Relaxed surfaces of CuPt (P4/mmm)

Miller indices refer to the conventional cell with roughly a = 2.7 Å, c = 3.6 Å. A slab's termination, or an adsorbate's site, needn't be the most stable one. Unless it was free, the lattice is the bulk crystal's, which may come from another functional.

A (101) slab (4 Cu and 4 Pt atoms), relaxed in r2SCAN:
8
Lattice="2.7496 0 0 0 4.5026 0 0 0 20.752" pbc="T T F"
Pt 1.375 0.407 7.116
Cu 0 2.642 7.14
Cu 0 1.097 9.27
Pt 1.375 3.352 9.313
Pt 1.375 1.761 11.439
Cu 0 4.015 11.482
Pt 1.375 0.203 13.636
Cu 0 2.47 13.612

A (101) slab with H added as an adsorbate (16 Cu, 1 H and 16 Pt atoms), relaxed in r2SCAN with the first 16 atoms held:
33
Lattice="5.4991 4.5026 0 -5.4991 4.5026 0 0 0 20.752" pbc="T T F"
Cu -2.75 2.642 5.89
Cu 0 2.642 5.89
Cu 2.75 2.642 5.89
Pt -4.124 4.909 5.866
Pt -1.375 4.909 5.866
Pt 1.375 4.909 5.866
Pt 4.124 4.909 5.866
Cu 0 7.145 5.89
Cu 0 1.097 8.02
Cu -2.75 5.6 8.02
Cu 0 5.6 8.02
Cu 2.75 5.6 8.02
Pt -1.375 3.352 8.063
Pt 1.375 3.352 8.063
Pt -1.375 7.854 8.063
Pt 1.375 7.854 8.063
Pt -1.374 1.772 10.188
Pt 1.374 1.772 10.188
Cu -2.754 4.021 10.234
Cu 2.754 4.021 10.234
Pt -1.375 6.263 10.196
Pt 1.375 6.263 10.196
Cu 0 8.517 10.226
Cu 0 4.021 10.262
Cu -2.749 2.465 12.354
Cu 0 2.462 12.364
Cu 2.749 2.465 12.354
Pt -4.125 4.701 12.371
Pt -1.423 4.696 12.445
Pt 1.423 4.696 12.445
Pt 4.125 4.701 12.371
Cu 0 6.983 12.36
H 0 4.934 13.4

A (101) slab with H added as an adsorbate (16 Cu, 1 H and 16 Pt atoms), relaxed in r2SCAN with the first 16 atoms held:
33
Lattice="5.4991 4.5026 0 -5.4991 4.5026 0 0 0 20.752" pbc="T T F"
Cu -2.75 2.642 5.89
Cu 0 2.642 5.89
Cu 2.75 2.642 5.89
Pt -4.124 4.909 5.866
Pt -1.375 4.909 5.866
Pt 1.375 4.909 5.866
Pt 4.124 4.909 5.866
Cu 0 7.145 5.89
Cu 0 1.097 8.02
Cu -2.75 5.6 8.02
Cu 0 5.6 8.02
Cu 2.75 5.6 8.02
Pt -1.375 3.352 8.063
Pt 1.375 3.352 8.063
Pt -1.375 7.854 8.063
Pt 1.375 7.854 8.063
Pt -1.375 1.736 10.185
Pt 1.366 1.75 10.2
Cu -2.742 4 10.242
Cu -0.008 4 10.242
Cu 2.747 3.989 10.226
Pt -1.375 6.238 10.204
Pt 1.384 6.253 10.2
Cu 0.003 8.492 10.226
Cu -2.758 2.398 12.404
Cu 0.008 2.398 12.404
Cu 2.751 2.405 12.363
Pt -1.375 4.642 12.44
Pt 4.124 4.621 12.366
Pt -4.143 4.652 12.378
Pt 1.394 4.652 12.378
Cu -0.002 6.908 12.363
H -1.375 3.231 13.349

A (101) slab with H added as an adsorbate (16 Cu, 1 H and 16 Pt atoms), relaxed in r2SCAN with the first 16 atoms held:
33
Lattice="5.4991 4.5026 0 -5.4991 4.5026 0 0 0 20.752" pbc="T T F"
Cu -2.75 2.642 5.89
Cu 0 2.642 5.89
Cu 2.75 2.642 5.89
Pt -4.124 4.909 5.866
Pt -1.375 4.909 5.866
Pt 1.375 4.909 5.866
Pt 4.124 4.909 5.866
Cu 0 7.145 5.89
Cu 0 1.097 8.02
Cu -2.75 5.6 8.02
Cu 0 5.6 8.02
Cu 2.75 5.6 8.02
Pt -1.375 3.352 8.063
Pt 1.375 3.352 8.063
Pt -1.375 7.854 8.063
Pt 1.375 7.854 8.063
Pt -1.375 1.761 10.187
Pt 1.372 1.769 10.195
Cu -2.742 4.02 10.233
Cu -0.007 4.02 10.233
Cu 2.747 4.019 10.235
Pt -1.375 6.284 10.198
Pt 1.377 6.271 10.195
Cu 0.003 8.522 10.235
Cu -2.76 2.474 12.377
Cu 0.011 2.474 12.377
Cu 2.745 2.465 12.362
Pt -4.108 4.692 12.38
Pt -1.375 4.719 12.387
Pt 1.358 4.692 12.38
Pt 4.124 4.691 12.433
Cu 0.005 6.967 12.362
H -1.375 1.582 13.32

A (101) slab with S added as an adsorbate (16 Cu, 16 Pt and 1 S atoms), relaxed in r2SCAN with the first 16 atoms held:
33
Lattice="5.4991 4.5026 0 -5.4991 4.5026 0 0 0 20.752" pbc="T T F"
Cu -2.75 2.642 5.89
Cu 0 2.642 5.89
Cu 2.75 2.642 5.89
Pt -4.124 4.909 5.866
Pt -1.375 4.909 5.866
Pt 1.375 4.909 5.866
Pt 4.124 4.909 5.866
Cu 0 7.145 5.89
Cu 0 1.097 8.02
Cu -2.75 5.6 8.02
Cu 0 5.6 8.02
Cu 2.75 5.6 8.02
Pt -1.375 3.352 8.063
Pt 1.375 3.352 8.063
Pt -1.375 7.854 8.063
Pt 1.375 7.854 8.063
Pt -1.362 1.751 10.203
Pt 1.363 1.751 10.203
Cu -2.75 4.021 10.235
Cu 0.001 4.016 10.226
Cu 2.751 4.021 10.235
Pt -1.377 6.279 10.183
Pt 1.377 6.279 10.183
Cu 0 8.519 10.26
Cu -2.745 2.475 12.329
Cu 2.746 2.475 12.329
Cu 0.001 2.542 12.399
Pt -1.355 4.732 12.364
Pt 1.356 4.733 12.364
Cu 0 6.96 12.358
Pt -4.028 4.666 12.466
Pt 4.029 4.666 12.467
S 0.001 0.967 13.959

A (101) slab with S added as an adsorbate (16 Cu, 16 Pt and 1 S atoms), relaxed in r2SCAN with the first 16 atoms held:
33
Lattice="5.4991 4.5026 0 -5.4991 4.5026 0 0 0 20.752" pbc="T T F"
Cu -2.75 2.642 5.89
Cu 0 2.642 5.89
Cu 2.75 2.642 5.89
Pt -4.124 4.909 5.866
Pt -1.375 4.909 5.866
Pt 1.375 4.909 5.866
Pt 4.124 4.909 5.866
Cu 0 7.145 5.89
Cu 0 1.097 8.02
Cu -2.75 5.6 8.02
Cu 0 5.6 8.02
Cu 2.75 5.6 8.02
Pt -1.375 3.352 8.063
Pt 1.375 3.352 8.063
Pt -1.375 7.854 8.063
Pt 1.375 7.854 8.063
Pt -1.365 1.748 10.189
Pt 1.365 1.748 10.189
Cu -2.742 3.996 10.239
Cu 2.742 3.996 10.239
Pt -1.377 6.223 10.202
Pt 1.377 6.223 10.202
Cu 0 8.482 10.207
Cu 0 3.998 10.265
Cu -2.737 2.425 12.345
Cu 2.737 2.425 12.345
Pt -4.139 4.626 12.349
Pt 4.139 4.626 12.349
Cu 0 2.345 12.423
Cu 0 6.943 12.352
Pt -1.458 4.712 12.485
Pt 1.458 4.712 12.485
S 0 3.897 14.002
